Relaxed structures from a DFT study of a Ge dangling bond (backed by three Ge) near the interface of GeO2 on Ge(001)

They can include metastable forms and reference structures, such as a clean host or a free molecule. Learned potentials proposed many of the starting structures, and made any amorphous part.

A periodic cell (Ge248H11O126, net moment 1 μB), relaxed in HSE06:
385
Lattice="11.3532 11.3532 0 -11.3532 11.3532 0 0.4811 -0.3806 28.5721" pbc="T T T"
H -7.041 9.288 0.06
H 4.334 9.296 0.061
O -6.353 16.203 0.142
O 5.014 16.193 0.14
O -5.562 11.882 0.583
O 5.809 11.898 0.573
O -2.77 8.241 0.81
O -8.196 14.185 0.847
O 3.172 14.18 0.84
O -2.778 19.609 0.799
H -0.189 5.439 1.034
Ge 2.023 7.425 1.292
Ge -1.585 9.479 1.323
Ge -4.163 12.705 1.313
Ge 7.203 12.712 1.32
Ge 2.009 18.769 1.304
Ge -1.586 20.834 1.328
Ge -9.385 13.007 1.449
Ge 1.98 13.006 1.443
Ge -1.165 4.371 1.533
Ge -7.503 9.161 1.496
Ge 3.863 9.165 1.493
Ge -7.081 15.386 1.527
Ge 4.279 15.384 1.526
Ge -1.127 15.752 1.467
Ge -3.891 18.475 1.648
Ge -3.895 7.118 1.658
Ge 0.195 8.39 2.668
Ge -8.303 11.176 2.714
Ge -2.748 11.199 2.653
Ge 3.054 11.174 2.712
Ge 8.606 11.197 2.662
Ge 0.185 14.125 2.728
Ge 0.189 19.744 2.678
Ge 0.172 2.751 2.757
Ge 2.934 5.639 2.762
Ge -5.445 14.134 2.83
Ge 5.908 14.132 2.838
Ge 2.937 16.987 2.763
Ge -5.617 8.361 2.858
Ge 5.74 8.357 2.859
Ge -2.613 5.593 3.029
Ge -2.576 16.955 2.988
Ge 1.521 9.879 4.15
Ge -1.279 12.626 4.077
Ge 10.072 12.616 4.093
Ge 1.542 4.195 4.196
Ge -9.834 9.881 4.153
Ge -4.166 9.868 4.17
Ge 7.186 9.864 4.173
Ge -6.863 12.605 4.163
Ge 4.489 12.602 4.166
Ge 1.545 15.548 4.195
Ge -4.095 4.163 4.316
Ge 4.399 6.912 4.276
Ge -1.139 7.039 4.272
Ge -4.078 15.521 4.291
Ge 4.4 18.265 4.277
Ge -1.137 18.393 4.277
Ge -8.335 14.079 5.534
Ge 3.018 14.077 5.535
Ge -2.641 2.689 5.606
Ge -8.392 8.424 5.584
Ge 2.962 8.424 5.583
Ge -2.68 8.458 5.569
Ge 0.112 11.259 5.589
Ge -2.636 14.047 5.594
Ge -2.681 19.809 5.573
Ge 0.111 22.609 5.598
Ge 0.2 5.582 5.694
Ge -5.498 11.254 5.667
Ge 5.855 11.252 5.669
Ge -5.53 16.899 5.699
Ge 0.203 16.934 5.694
Ge 5.814 16.899 5.711
Ge -1.249 4.136 7.037
Ge -4.082 7.024 7.01
Ge -6.951 9.82 7.02
Ge 4.401 9.819 7.022
Ge -1.291 9.85 7.038
Ge -9.784 12.688 6.968
Ge 1.569 12.686 6.967
Ge -1.248 15.488 7.034
Ge -4.083 18.376 7.01
Ge -1.291 21.2 7.043
Ge 1.609 7.006 7.075
Ge -4.062 12.667 7.052
Ge 7.289 12.663 7.06
Ge -6.952 15.456 7.055
Ge 4.394 15.457 7.062
Ge 1.61 18.359 7.077
Ge 0.183 2.729 8.448
Ge -2.683 5.583 8.415
Ge -5.509 8.416 8.445
Ge 0.14 8.414 8.446
Ge 5.843 8.414 8.446
Ge -8.377 11.263 8.398
Ge 2.975 11.262 8.399
Ge 0.183 14.081 8.447
Ge -2.682 16.935 8.414
Ge 0.14 19.765 8.449
Ge 3.014 5.562 8.482
Ge -2.674 11.255 8.497
Ge 8.679 11.252 8.502
Ge -5.505 14.068 8.46
Ge 5.846 14.068 8.463
Ge 3.01 16.915 8.487
Ge -4.095 4.181 9.838
Ge -9.769 9.837 9.828
Ge 1.583 9.837 9.828
Ge -6.96 12.655 9.842
Ge 4.391 12.655 9.844
Ge -4.094 15.533 9.838
Ge -1.227 1.32 9.887
Ge 1.581 4.141 9.893
Ge -6.904 6.987 9.88
Ge -1.28 6.983 9.86
Ge 4.449 6.987 9.88
Ge -4.113 9.832 9.895
Ge 7.239 9.829 9.898
Ge -1.227 12.673 9.887
Ge 1.579 15.493 9.896
Ge -1.28 18.334 9.861
Ge -2.656 2.791 11.247
Ge -2.656 14.144 11.247
Ge 0.196 -0.128 11.281
Ge 3.019 2.717 11.308
Ge -5.507 5.552 11.3
Ge 0.142 5.571 11.281
Ge 5.846 5.551 11.299
Ge -8.339 8.439 11.257
Ge -2.69 8.396 11.302
Ge 3.013 8.439 11.257
Ge 8.663 8.394 11.304
Ge -5.578 11.244 11.282
Ge 0.195 11.225 11.282
Ge 5.774 11.243 11.283
Ge 3.017 14.07 11.31
Ge 0.14 16.922 11.284
Ge 1.591 7.007 12.635
Ge -4.151 12.747 12.573
Ge 7.201 12.747 12.572
Ge 1.591 18.36 12.633
Ge 1.627 1.254 12.718
Ge 4.425 4.15 12.738
Ge -1.253 4.165 12.738
Ge -4.12 6.975 12.724
Ge 7.233 6.973 12.725
Ge -1.22 9.804 12.688
Ge 10.134 9.804 12.687
Ge 1.626 12.607 12.719
Ge -1.254 15.516 12.741
Ge 4.425 15.503 12.738
Ge -6.977 9.84 12.761
Ge 4.376 9.839 12.762
Ge -2.727 11.319 13.888
Ge 8.627 11.319 13.885
Ge 0.218 2.69 14.08
Ge 2.965 5.605 14.089
Ge -5.578 8.373 14.143
Ge 0.235 8.381 14.126
Ge 5.774 8.372 14.143
Ge 0.217 14.04 14.082
Ge -5.501 14.068 14.144
Ge 5.853 14.069 14.145
Ge 2.965 16.958 14.088
Ge 0.236 19.732 14.125
Ge -2.682 5.603 14.156
Ge -2.683 16.953 14.158
Ge -8.364 11.238 14.277
Ge 2.99 11.239 14.278
Ge -4.053 9.869 15.309
Ge 7.302 9.869 15.305
Ge -1.292 12.61 15.37
Ge 10.06 12.612 15.366
Ge 1.616 4.126 15.492
Ge 1.616 15.479 15.489
Ge -1.183 18.322 15.55
Ge -4.098 4.167 15.559
Ge -1.184 6.971 15.55
Ge 4.268 7.031 15.617
Ge -6.838 12.621 15.648
Ge 4.516 12.622 15.65
Ge -4.1 15.518 15.56
Ge 4.269 18.383 15.615
Ge 1.549 9.778 15.72
Ge 1.55 21.129 15.72
Ge -2.195 8.953 16.561
Ge 9.16 8.951 16.556
Ge -0.468 10.777 16.723
Ge 10.884 10.778 16.716
Ge -2.409 2.89 16.783
Ge -2.412 14.239 16.784
Ge 3.327 3.04 16.913
Ge -0.013 5.275 16.885
Ge 5.635 5.459 16.875
Ge -5.335 11.134 16.903
Ge 6.025 11.135 16.9
Ge 3.327 14.396 16.913
Ge -0.014 16.624 16.885
Ge 5.637 16.813 16.875
O -1.259 4.101 17.309
Ge 2.945 8.404 17.278
O -1.262 15.452 17.307
Ge 2.945 19.752 17.278
O 4.485 4.256 17.502
O 4.488 15.609 17.502
H -4.44 11.983 17.805
H 6.92 11.983 17.803
H 0.584 5.652 18.221
O -4.956 6.41 18.17
O 6.397 6.405 18.172
O -2.933 8.803 18.172
O 8.422 8.8 18.168
H 0.586 16.995 18.221
O 10.824 11.499 18.347
O -2.896 13.509 18.326
O 8.459 13.516 18.325
O 2.548 2.452 18.387
Ge -6.653 9.719 18.39
Ge 4.706 9.719 18.386
O -0.519 11.494 18.356
O 2.539 13.814 18.384
O 2.089 7.443 18.572
O 2.094 18.777 18.565
O -0.668 7.497 19.349
O -7.391 11.054 19.28
O 3.97 11.064 19.266
O -0.669 18.835 19.339
O -5.831 8.72 19.606
O 5.52 8.716 19.604
O -4.607 15.241 19.568
O 6.749 15.25 19.566
Ge -4.985 7.203 19.728
Ge 6.369 7.2 19.729
Ge -2.152 8.391 19.669
O 1.107 9.725 19.714
Ge -2.148 19.735 19.662
O 1.106 21.066 19.66
Ge 0.964 7.992 19.806
Ge -3.107 14.357 19.825
Ge 8.25 14.366 19.824
Ge 0.964 19.336 19.791
Ge -0.27 10.783 19.918
Ge 11.091 10.773 19.898
Ge 2.621 2.943 20.056
Ge 2.615 14.301 20.054
O -1.713 3.984 20.189
O -1.717 15.329 20.184
O 3.857 4.146 20.284
O 3.856 15.496 20.281
O 1.124 3.723 20.447
O -3.391 7.455 20.437
O 7.964 7.453 20.434
O -1.64 9.845 20.498
O 9.726 9.835 20.49
O 1.123 15.089 20.45
Ge -5.842 15.75 20.712
Ge 5.51 15.755 20.708
O -5.715 6.126 20.908
O 5.645 6.122 20.911
Ge -7.373 11.562 20.932
Ge 3.981 11.573 20.918
O 0.192 0.679 20.972
O 0.156 12.061 20.983
O -8.459 12.909 21.068
O 2.88 12.906 21.058
O 8.032 13.259 21.149
O -3.321 13.251 21.154
Ge -0.381 3.866 21.303
O 5.598 12.059 21.346
Ge -0.385 15.235 21.3
O -5.752 12.041 21.357
O 1.245 7.553 21.469
O 1.237 18.933 21.465
O -7.843 10.221 21.929
O 3.522 10.227 21.911
O -0.427 5.383 22.109
Ge -4.779 13.261 22.116
Ge 6.575 13.272 22.111
O -0.443 16.768 22.075
O -5.465 14.869 22.172
O 5.887 14.879 22.171
Ge -0.071 1.065 22.649
O -0.647 2.702 22.563
O -5.691 8.382 22.596
O 5.683 8.394 22.585
O -0.638 14.095 22.585
Ge -0.097 12.444 22.663
Ge 0.432 6.713 22.779
Ge 0.426 18.079 22.769
Ge -6.931 9.48 23.209
Ge 4.439 9.491 23.19
O -1.26 11.333 23.268
O 10.132 11.295 23.26
O 3.413 2.884 23.639
O -0.912 7.527 23.598
O 3.392 14.239 23.628
O -0.908 18.889 23.606
O 1.331 0.996 23.682
O -3.658 6.406 23.707
O 1.295 12.367 23.709
O 6.978 12.894 23.745
O -3.648 17.762 23.702
Ge -5.248 7.152 23.782
Ge 6.118 7.161 23.771
O -4.379 12.882 23.75
O 1.714 6.269 23.88
O 1.712 17.611 23.853
H 3.934 3.584 24.044
O 4.674 6.139 23.972
H 3.909 14.951 24.016
O 4.665 17.478 23.988
O 3.252 8.621 24.123
O 5.059 10.813 24.144
O -8.109 8.606 24.154
O -6.304 10.803 24.157
Ge 2.116 2.252 24.604
Ge -2.121 6.708 24.595
Ge 3.192 6.935 24.555
O -3.418 10.373 24.624
O 7.943 10.384 24.604
Ge 6.577 11.466 24.648
Ge 2.11 13.614 24.618
Ge -2.116 18.062 24.597
Ge 3.175 18.266 24.566
Ge -4.784 11.457 24.656
O 0.979 3.534 24.898
Ge -1.817 11.069 24.907
Ge 9.547 11.069 24.893
O 1.021 14.922 24.97
O -1.316 5.244 25.113
O -1.304 16.598 25.106
O -5.318 8.212 25.179
O 6.045 8.219 25.17
O -0.887 9.779 25.597
O 10.441 9.776 25.622
H -1.835 12.329 25.746
H 9.536 12.344 25.711
Ge -0.123 4.307 25.984
O -2.626 7.616 26.013
O -8.541 12.892 26.034
O 2.828 12.876 26.024
Ge -0.144 15.658 26.016
O -2.627 18.958 26.02
O 3.078 6.691 26.282
O -4.937 12.015 26.302
O 6.429 12.02 26.296
O 3.032 17.973 26.284
Ge -4.258 8.002 26.528
Ge 7.096 8.003 26.527
O -9.677 10.242 26.457
O 1.69 10.224 26.469
O -0.98 3.013 26.801
O -1.018 14.347 26.781
O 0.488 7.751 26.937
Ge 0.187 9.459 26.903
O 0.492 19.109 26.93
Ge 0.185 20.816 26.908
Ge -8.693 11.521 27.08
Ge 2.671 11.513 27.078
O 0.84 5.117 27.205
O -4.949 6.601 27.289
O 6.393 6.609 27.29
O 0.746 16.474 27.299
Ge 1.739 6.62 27.43
O -4.46 9.442 27.49
O 6.903 9.447 27.484
O -7.161 10.768 27.456
O 4.206 10.77 27.456
Ge 1.708 17.957 27.457
Ge -5.424 10.921 27.556
Ge 5.942 10.927 27.552
O -3.241 4.339 27.677
O -3.262 15.688 27.667
Ge -1.996 3.225 28.22
Ge -2.027 14.559 28.21
Ge -4.401 5.411 28.446
O -0.511 9.916 28.441
Ge -4.411 16.767 28.442
O -9.556 12.011 28.513
O 1.807 12.009 28.508
O -2.773 12.99 28.52
O -0.492 21.271 28.455
O 8.618 13.012 28.553

A periodic cell (Ge248H11O126, charge -1), relaxed in HSE06:
385
Lattice="11.3532 11.3532 0 -11.3532 11.3532 0 0.4811 -0.3806 28.5721" pbc="T T T"
O -3.147 13.43 0.035
H -7.021 9.304 0.076
H 4.323 9.303 0.074
O -6.353 16.21 0.148
O 5.006 16.196 0.143
O -5.517 11.93 0.573
O 5.808 11.896 0.579
O -2.773 8.239 0.823
O -2.803 19.615 0.81
O -8.197 14.189 0.856
O 3.169 14.168 0.85
H -0.195 5.44 1.042
Ge 2.028 7.431 1.308
Ge -1.594 9.484 1.342
Ge -4.117 12.744 1.327
Ge 7.199 12.711 1.332
Ge -0.811 16.115 1.298
Ge 1.995 18.754 1.305
Ge -1.592 20.817 1.331
Ge -1.168 4.371 1.546
Ge -7.512 9.152 1.501
Ge 3.863 9.178 1.512
Ge -9.379 13.006 1.461
Ge 1.925 13.046 1.472
Ge -7.069 15.384 1.531
Ge 4.263 15.385 1.529
Ge -3.902 7.122 1.673
Ge -3.871 18.444 1.683
Ge 0.075 14.218 2.647
Ge 0.192 8.393 2.677
Ge -8.301 11.17 2.723
Ge -2.746 11.209 2.674
Ge 3.026 11.192 2.71
Ge 8.605 11.188 2.665
Ge 0.173 19.714 2.683
Ge 0.172 2.748 2.765
Ge 2.941 5.636 2.767
Ge -5.435 14.138 2.845
Ge 5.894 14.132 2.841
Ge 2.916 16.978 2.773
Ge 5.746 8.345 2.858
Ge -5.625 8.367 2.87
Ge -2.514 16.86 2.919
Ge -2.62 5.593 3.039
Ge -9.845 9.869 4.146
Ge 10.068 12.612 4.096
Ge -1.255 12.651 4.055
Ge 1.544 4.196 4.2
Ge -4.167 9.871 4.175
Ge 1.519 9.882 4.159
Ge 7.18 9.859 4.177
Ge -6.86 12.607 4.163
Ge 4.473 12.601 4.168
Ge 1.506 15.519 4.173
Ge -4.104 4.158 4.32
Ge 4.399 6.914 4.284
Ge -1.142 7.04 4.279
Ge -4.064 15.545 4.277
Ge 4.39 18.259 4.275
Ge -1.182 18.358 4.263
Ge -8.333 14.077 5.537
Ge 3.001 14.084 5.528
Ge -2.645 2.686 5.608
Ge -8.398 8.421 5.583
Ge 2.958 8.423 5.586
Ge -2.684 8.46 5.575
Ge 0.1 11.271 5.582
Ge -2.641 14.046 5.58
Ge -2.682 19.801 5.57
Ge 0.109 22.602 5.598
Ge 0.198 5.58 5.697
Ge -5.5 11.257 5.672
Ge 5.848 11.253 5.666
Ge -5.525 16.893 5.696
Ge 0.198 16.934 5.679
Ge 5.806 16.898 5.713
Ge -1.253 4.134 7.038
Ge -4.087 7.022 7.01
Ge -6.956 9.818 7.017
Ge 4.398 9.819 7.023
Ge 10.056 9.842 7.041
Ge -1.29 9.855 7.037
Ge -9.787 12.684 6.965
Ge -4.058 12.673 7.05
Ge 1.564 12.685 6.964
Ge -1.252 15.487 7.023
Ge -4.088 18.376 7.01
Ge 1.606 7.005 7.079
Ge 7.282 12.66 7.061
Ge -6.951 15.46 7.055
Ge 4.383 15.453 7.059
Ge 1.601 18.353 7.071
Ge 0.181 2.726 8.447
Ge -2.688 5.582 8.415
Ge -5.514 8.415 8.445
Ge 0.135 8.414 8.445
Ge 5.84 8.413 8.446
Ge -8.379 11.261 8.398
Ge 2.97 11.263 8.397
Ge 0.176 14.082 8.441
Ge -2.684 16.932 8.408
Ge 0.137 19.763 8.446
Ge 3.011 5.559 8.483
Ge -2.678 11.256 8.496
Ge 8.676 11.25 8.5
Ge -5.506 14.067 8.458
Ge 5.839 14.068 8.461
Ge 3.005 16.916 8.485
Ge -4.1 4.178 9.837
Ge -9.774 9.835 9.826
Ge 1.58 9.836 9.827
Ge -6.962 12.655 9.84
Ge 4.387 12.653 9.843
Ge -4.096 15.533 9.835
Ge -1.231 1.318 9.886
Ge 1.578 4.139 9.894
Ge -6.908 6.986 9.878
Ge -1.283 6.982 9.86
Ge 4.445 6.986 9.88
Ge -4.116 9.831 9.893
Ge 7.235 9.828 9.896
Ge -1.23 12.673 9.884
Ge 1.574 15.491 9.892
Ge -1.284 18.332 9.858
Ge -2.659 2.79 11.245
Ge -2.659 14.143 11.245
Ge 0.193 -0.13 11.28
Ge 3.016 2.715 11.307
Ge -5.51 5.551 11.298
Ge 0.138 5.568 11.28
Ge 5.844 5.55 11.297
Ge -8.342 8.439 11.255
Ge -2.693 8.395 11.302
Ge 3.01 8.438 11.255
Ge 8.661 8.393 11.302
Ge -5.581 11.243 11.28
Ge 0.192 11.225 11.279
Ge 5.771 11.242 11.281
Ge 3.014 14.07 11.307
Ge 0.137 16.921 11.28
Ge 1.588 7.006 12.632
Ge -4.153 12.746 12.571
Ge 7.2 12.745 12.571
Ge 1.588 18.359 12.631
Ge 1.625 1.252 12.717
Ge 4.423 4.149 12.736
Ge -1.256 4.162 12.738
Ge -4.123 6.973 12.723
Ge 7.231 6.973 12.723
Ge -1.221 9.804 12.685
Ge 10.132 9.803 12.685
Ge 1.624 12.606 12.717
Ge -1.256 15.515 12.738
Ge 4.422 15.502 12.736
Ge -6.979 9.839 12.76
Ge 4.373 9.838 12.76
Ge -2.728 11.319 13.885
Ge 8.625 11.318 13.885
Ge 0.215 2.687 14.079
Ge 2.963 5.604 14.086
Ge -5.58 8.372 14.141
Ge 0.234 8.379 14.124
Ge 5.773 8.372 14.141
Ge 0.215 14.04 14.079
Ge -5.502 14.068 14.142
Ge 5.851 14.069 14.142
Ge 2.963 16.958 14.086
Ge 0.234 19.732 14.124
Ge -2.685 5.6 14.155
Ge -2.684 16.953 14.155
Ge -8.365 11.237 14.277
Ge 2.987 11.236 14.276
Ge -4.053 9.868 15.306
Ge 7.301 9.867 15.306
Ge -1.295 12.61 15.367
Ge 10.059 12.61 15.368
Ge 1.615 4.125 15.488
Ge -1.186 6.968 15.547
Ge 1.615 15.478 15.488
Ge -1.185 18.322 15.547
Ge -4.1 4.164 15.559
Ge 4.267 7.03 15.614
Ge -6.839 12.621 15.647
Ge 4.515 12.621 15.645
Ge -4.1 15.518 15.558
Ge 4.266 18.383 15.613
Ge 1.548 9.775 15.72
Ge 1.549 21.128 15.719
Ge -2.195 8.95 16.556
Ge 9.159 8.95 16.557
Ge -0.47 10.775 16.717
Ge 10.884 10.775 16.717
Ge -2.411 2.888 16.785
Ge -2.411 14.241 16.783
Ge 3.327 3.042 16.91
Ge -0.014 5.272 16.881
Ge 5.635 5.46 16.872
Ge -5.331 11.135 16.899
Ge 6.021 11.136 16.898
Ge 3.329 14.394 16.909
Ge -0.014 16.626 16.882
Ge 5.635 16.813 16.871
O -1.261 4.1 17.309
Ge 2.945 8.398 17.278
O -1.261 15.454 17.307
Ge 2.945 19.752 17.278
O 4.487 4.256 17.502
O 4.487 15.609 17.501
H -4.437 11.983 17.804
H 6.915 11.983 17.803
H 0.585 5.647 18.217
O -4.959 6.411 18.167
O 6.396 6.412 18.166
O -2.929 8.797 18.171
O 8.425 8.799 18.171
H 0.585 17 18.218
O 10.827 11.493 18.35
O -2.893 13.517 18.328
O 8.461 13.516 18.33
O 2.543 2.458 18.384
Ge -6.651 9.721 18.385
Ge 4.703 9.721 18.385
O -0.53 11.491 18.351
O 2.549 13.806 18.382
O 2.095 7.427 18.572
O 2.095 18.784 18.572
O -0.667 7.48 19.348
O -7.386 11.064 19.267
O 3.97 11.063 19.271
O -0.664 18.839 19.348
O -5.828 8.723 19.603
O 5.527 8.724 19.602
O -4.601 15.255 19.567
O 6.753 15.253 19.569
Ge -4.986 7.204 19.726
Ge 6.369 7.205 19.724
Ge -2.148 8.379 19.665
O 1.105 9.712 19.679
Ge -2.146 19.736 19.666
O 1.108 21.069 19.685
Ge 0.966 7.981 19.8
Ge -3.1 14.37 19.825
Ge 8.252 14.368 19.827
Ge 0.969 19.337 19.803
Ge -0.266 10.771 19.906
Ge 11.088 10.774 19.906
Ge 2.62 2.947 20.053
Ge 2.621 14.297 20.051
O -1.711 3.989 20.189
O -1.711 15.344 20.187
O 3.859 4.145 20.28
O 3.86 15.496 20.281
O 1.126 3.732 20.446
O -3.39 7.449 20.433
O 7.964 7.451 20.432
O 1.124 15.079 20.437
O -1.631 9.832 20.496
O 9.721 9.837 20.494
Ge -5.841 15.758 20.709
Ge 5.512 15.756 20.711
O -5.718 6.128 20.905
O 5.635 6.129 20.902
Ge -7.366 11.573 20.92
Ge 3.988 11.572 20.923
O 0.177 0.691 20.973
O 0.179 12.036 20.975
O -8.464 12.91 21.061
O 2.891 12.909 21.061
O -3.317 13.264 21.151
O 8.038 13.264 21.156
Ge -0.378 3.876 21.303
O -5.747 12.064 21.336
O 5.607 12.064 21.341
Ge -0.376 15.227 21.3
O 1.244 7.567 21.47
O 1.25 18.92 21.47
O -7.821 10.225 21.911
O 3.533 10.225 21.915
O -0.423 5.398 22.101
Ge -4.774 13.274 22.113
Ge 6.58 13.273 22.118
O -0.415 16.751 22.09
O -5.463 14.881 22.17
O 5.894 14.882 22.173
O -0.641 2.717 22.568
O -5.663 8.393 22.596
O 5.689 8.395 22.594
O -0.643 14.065 22.559
Ge -0.077 1.076 22.653
Ge -0.073 12.426 22.654
Ge 0.438 6.72 22.783
Ge 0.441 18.073 22.782
Ge -6.908 9.492 23.196
Ge 4.445 9.491 23.198
O -1.233 11.319 23.274
O 10.118 11.317 23.265
O 3.411 2.878 23.649
O -0.9 7.532 23.61
O -0.902 18.889 23.597
O 1.328 0.996 23.679
O -3.642 6.415 23.715
O 1.34 12.341 23.669
O -4.372 12.894 23.745
O 6.984 12.892 23.75
O 3.421 14.224 23.65
O -3.642 17.767 23.7
Ge -5.229 7.167 23.791
Ge 6.126 7.164 23.785
O 1.727 6.267 23.872
O 1.729 17.623 23.872
O 4.68 6.141 23.977
O 4.681 17.498 23.992
H 3.935 3.573 24.059
O -8.096 8.626 24.129
O 3.256 8.622 24.129
O -6.286 10.819 24.139
O 5.069 10.816 24.143
H 3.932 14.929 24.056
Ge 2.115 2.243 24.614
Ge -2.109 6.715 24.61
Ge 3.198 6.935 24.563
O -3.402 10.389 24.619
O 7.953 10.383 24.616
Ge 2.115 13.594 24.608
Ge -2.108 18.064 24.597
Ge 3.194 18.293 24.572
Ge -4.769 11.469 24.655
Ge 6.587 11.465 24.658
O 0.979 3.524 24.915
Ge -1.8 11.083 24.915
Ge 9.557 11.069 24.906
O 0.966 14.867 24.88
O -1.304 5.246 25.115
O -1.298 16.599 25.085
O -5.299 8.229 25.185
O 6.052 8.218 25.183
O -0.889 9.785 25.616
O 10.483 9.784 25.606
H 9.544 12.338 25.733
H -1.814 12.351 25.744
Ge -0.121 4.307 25.999
O -2.618 7.618 26.027
O -8.545 12.868 26.035
O 2.805 12.881 26.039
Ge -0.139 15.632 25.977
O -2.615 18.975 26.011
O 3.078 6.685 26.286
O -4.925 12.028 26.297
O 6.435 12.02 26.304
O 3.073 18.061 26.296
Ge -4.249 8.012 26.544
Ge 7.106 7.996 26.542
O -9.65 10.205 26.497
O 1.691 10.228 26.48
O -0.986 3.019 26.813
O -1.012 14.367 26.794
O 0.495 7.752 26.931
Ge 0.19 9.46 26.918
O 0.476 19.092 26.945
Ge 0.191 20.802 26.921
Ge -8.682 11.508 27.099
Ge 2.667 11.518 27.1
O 0.844 5.119 27.215
O 0.861 16.448 27.167
O -4.944 6.611 27.298
O 6.419 6.596 27.295
Ge 1.743 6.625 27.445
O 4.209 10.77 27.443
Ge 1.726 17.957 27.443
O 6.909 9.449 27.487
O -4.442 9.458 27.497
O -7.137 10.786 27.472
Ge -5.399 10.943 27.567
Ge 5.943 10.924 27.559
O -3.245 4.347 27.69
O -3.241 15.671 27.711
Ge -2.002 3.23 28.235
Ge -1.915 14.644 28.312
Ge -4.409 5.416 28.46
O -0.509 9.907 28.456
O -9.552 12.011 28.523
O 1.804 11.999 28.529
Ge -4.388 16.755 28.461
O -0.512 21.265 28.453
O 8.61 13.017 28.563
